Relaxed crystal structures

MoFeB (Pnma), relaxed in r2SCAN:
{"group": "Pnma", "cell": {"a": 5.832, "b": 3.123, "c": 6.916}, "sites": [["Mo", "4c", 0.0316, 0.25, 0.1676], ["Fe", "4c", 0.1401, 0.25, 0.5572], ["B", "4c", 0.264, 0.25, 0.8643]]}

Fe4GaAl3 (Pmmm), relaxed in r2SCAN:
{"group": "Pmmm", "cell": {"a": 3.732, "b": 3.7, "c": 7.403}, "sites": [["Fe", "1a", 0, 0, 0], ["Fe", "1c", 0, 0, 0.5], ["Fe", "2r", 0, 0.5, 0.2508], ["Ga", "1f", 0.5, 0.5, 0], ["Al", "1h", 0.5, 0.5, 0.5], ["Al", "2s", 0.5, 0, 0.2485]]}

Fe4GaAl3 (P4/mmm), relaxed in r2SCAN:
{"group": "P4/mmm", "cell": {"a": 5.232, "c": 3.736}, "sites": [["Fe", "4k", 0.2514, 0.2514, 0.5], ["Ga", "1a", 0, 0, 0], ["Al", "1c", 0.5, 0.5, 0], ["Al", "2f", 0, 0.5, 0]]}
